Relaxed structures: P63mc MgTe(10-10) on P-421m AgYTe2(100)

1 cell of MgTe(10-10) on 1 of AgYTe2(100), with [1-210] along [001]; the film is strained by +1.7% and −4.2% in the plane and +1.1% along its normal. The learned potential PET-MAD placed the film on the substrate, for up to three pairs of terminations. DFT then relaxed up to 6 Å on each side of the interface, with the rest of the substrate held and the rest of the film rigid, and the same atoms of each slab alone.

The interface (7 Ag, 10 Mg, 24 Te and 7 Y atoms), relaxed in r2SCAN+rVV10:
48
Lattice="4.6337 0 0 0 7.1244 0 0 0 57.6" pbc="T T F"
Te 3.522 2.335 6.846
Y 1.193 3.375 8.438
Ag 3.801 0.658 8.965
Te 3.512 5.102 9.78
Te 1.296 1.523 10.739
Ag 4.59 3.663 12.097
Y 3.659 7.074 12.095
Te 1.324 5.682 13.524
Te 3.31 2.12 14.202
Ag 0 0 15.644
Y 0.937 3.562 15.644
Te 3.31 5.004 17.086
Te 1.324 1.442 17.764
Y 3.696 0 19.206
Ag 0 3.562 19.206
Te 1.324 5.682 20.648
Te 3.31 2.12 21.326
Ag 0 0 22.768
Y 0.937 3.562 22.768
Te 3.31 5.004 24.21
Te 1.324 1.442 24.889
Y 3.695 0.014 26.332
Ag 4.583 3.484 26.295
Te 1.369 5.541 27.642
Te 3.379 2.167 28.573
Ag 4.48 6.965 29.448
Y 1.038 3.676 30.091
Te 3.357 5.285 31.225
Te 1.699 2.169 32.885
Mg 2.103 6.579 33.435
Mg 4.069 2.983 34.386
Te 4.414 5.752 34.793
Te 4.23 2.261 37.152
Mg 4.26 6.641 37.384
Mg 1.938 2.993 38.592
Te 1.937 5.75 38.591
Te 1.937 2.188 41.256
Mg 1.936 6.555 41.254
Mg 4.255 2.993 42.578
Te 4.253 5.75 42.577
Te 4.254 2.188 45.242
Mg 4.253 6.555 45.241
Mg 1.937 3.041 46.498
Te 1.937 5.793 46.6
Te 1.94 2.218 49.171
Mg 1.938 6.516 49.351
Mg 4.256 3.492 49.91
Te 4.254 5.985 50.792

The slab of P-421m AgYTe2(100) alone (7 Ag, 14 Te and 7 Y atoms), relaxed in r2SCAN+rVV10:
28
Lattice="4.6337 0 0 0 7.1244 0 0 0 38.4" pbc="T T F"
Te 3.522 2.335 6.843
Y 1.193 3.375 8.435
Ag 3.801 0.658 8.963
Te 3.512 5.102 9.777
Te 1.296 1.523 10.736
Ag 4.59 3.663 12.094
Y 3.659 7.074 12.093
Te 1.324 5.682 13.521
Te 3.31 2.12 14.199
Ag 0 0 15.641
Y 0.937 3.562 15.641
Te 3.31 5.004 17.083
Te 1.324 1.442 17.761
Y 3.696 0 19.203
Ag 0 3.562 19.203
Te 1.324 5.682 20.645
Te 3.31 2.12 21.323
Ag 0 0 22.765
Y 0.937 3.562 22.765
Te 3.31 5.004 24.207
Te 1.324 1.442 24.886
Y 3.669 0.047 26.316
Ag 4.579 3.454 26.343
Te 1.302 5.585 27.661
Te 3.492 2.012 28.653
Ag 3.822 6.461 29.469
Y 1.185 3.751 29.983
Te 3.521 4.805 31.591

The strained slab of P63mc MgTe(10-10) alone (10 Mg and 10 Te atoms), relaxed in r2SCAN+rVV10:
20
Lattice="4.6337 0 0 0 7.1244 0 0 0 32" pbc="T T F"
Te 1.952 2.414 7.123
Mg 1.953 7.049 8.009
Mg 4.268 2.947 8.564
Te 4.271 5.773 8.75
Te 4.268 2.229 11.319
Mg 4.265 6.602 11.42
Mg 1.95 2.989 12.677
Te 1.949 5.745 12.676
Te 1.949 2.183 15.341
Mg 1.948 6.55 15.339
Mg 4.267 2.989 16.663
Te 4.266 5.745 16.662
Te 4.266 2.183 19.327
Mg 4.265 6.55 19.325
Mg 1.949 3.036 20.582
Te 1.949 5.788 20.685
Te 1.952 2.213 23.256
Mg 1.95 6.511 23.436
Mg 4.268 3.487 23.994
Te 4.266 5.98 24.877
